Relaxed structures: Pnnm NiSb2(101) on Fm-3m TaN(100)

1 cell of NiSb2(101) on 4 of TaN(100), with [10-1] along [011]; the film is strained by −1.4% and −3.7% in the plane and +2.1% along its normal. The learned potential PET-MAD placed the film on the substrate, for up to three pairs of terminations. DFT then relaxed up to 6 Å on each side of the interface, with the rest of the substrate held and the rest of the film rigid, and the same atoms of each slab alone.

The interface (24 N, 8 Ni, 16 Sb and 24 Ta atoms), relaxed in r2SCAN+rVV10:
72
Lattice="6.2063 0 0 0 6.2063 0 0 0 38.4" pbc="T T F"
N 2.826 3.003 6.866
N 5.929 3.003 6.866
N 2.826 6.106 6.866
N 5.929 6.106 6.866
Ta 1.272 1.448 7.227
Ta 4.376 1.448 7.227
Ta 1.272 4.551 7.227
Ta 4.376 4.551 7.227
Ta 2.865 3.025 9.153
Ta 5.969 3.025 9.153
Ta 2.865 6.128 9.153
Ta 5.969 6.128 9.153
N 1.314 1.476 9.404
N 4.418 1.476 9.404
N 1.314 4.58 9.404
N 4.418 4.58 9.404
N 2.802 3.011 11.407
N 5.905 3.011 11.407
N 2.802 6.114 11.407
N 5.905 6.114 11.407
Ta 1.259 1.462 11.619
Ta 4.362 1.462 11.619
Ta 1.259 4.565 11.619
Ta 4.362 4.565 11.619
Ta 2.662 3.007 13.636
Ta 6.101 2.972 13.639
Ta 2.987 6.144 13.643
Ta 5.754 6.168 13.634
N 4.409 4.391 13.713
N 1.24 4.754 13.711
N 1.288 1.296 13.863
N 4.364 1.643 13.862
Ta 1.383 4.563 15.838
Ta 4.258 4.587 15.841
N 2.794 2.94 15.862
N 5.96 3.09 15.893
N 5.892 6.068 15.851
N 2.849 6.2 15.931
Ta 1.24 1.414 16.098
Ta 4.409 1.533 16.097
N 1.291 4.563 17.919
N 4.378 4.586 17.92
Ta 5.961 0.009 18.051
Ta 2.776 0.059 18.14
Ta 2.845 2.927 18.067
Ta 5.879 2.899 18.103
N 4.375 1.407 18.423
N 1.249 1.536 18.425
Sb 3.208 3.847 20.717
Sb 0.106 5.253 20.7
Ni 5.446 3.053 21.371
Ni 2.343 6.055 21.355
Sb 4.548 0.813 21.98
Sb 1.442 2.082 21.988
Sb 2.225 5.209 23.746
Sb 5.328 3.902 23.752
Ni 1.363 2.981 24.444
Ni 4.465 6.129 24.443
Sb 0.52 0.757 25.176
Sb 3.624 2.145 25.178
Sb 1.298 3.879 26.84
Sb 4.402 5.228 26.84
Ni 3.541 3.015 27.59
Ni 0.437 6.093 27.587
Sb 2.677 0.786 28.251
Sb 5.782 2.115 28.253
Sb 3.392 3.837 30.09
Sb 0.286 5.268 30.085
Ni 5.692 2.949 30.544
Ni 2.588 6.156 30.542
Sb 4.724 0.844 31.457
Sb 1.621 2.056 31.455

The strained slab of Pnnm NiSb2(101) alone (8 Ni and 16 Sb atoms), relaxed in r2SCAN+rVV10:
24
Lattice="6.2063 0 0 0 6.2063 0 0 0 24" pbc="T T F"
Sb 3.512 3.956 6.667
Sb 0.409 5.251 6.667
Ni 5.655 3.102 7.484
Ni 2.552 6.104 7.483
Sb 4.815 0.811 7.937
Sb 1.712 2.189 7.937
Sb 5.525 3.964 9.751
Sb 2.422 5.242 9.751
Ni 1.545 3.03 10.433
Ni 4.648 6.176 10.433
Sb 0.692 0.815 11.16
Sb 3.795 2.184 11.162
Sb 1.48 3.929 12.829
Sb 4.584 5.277 12.829
Ni 3.723 3.064 13.58
Ni 0.619 6.143 13.577
Sb 2.859 0.835 14.24
Sb 5.964 2.164 14.242
Sb 3.574 3.887 16.079
Sb 0.469 5.318 16.074
Ni 2.77 -0.001 16.531
Ni 5.874 2.998 16.533
Sb 4.906 0.894 17.447
Sb 1.803 2.105 17.445
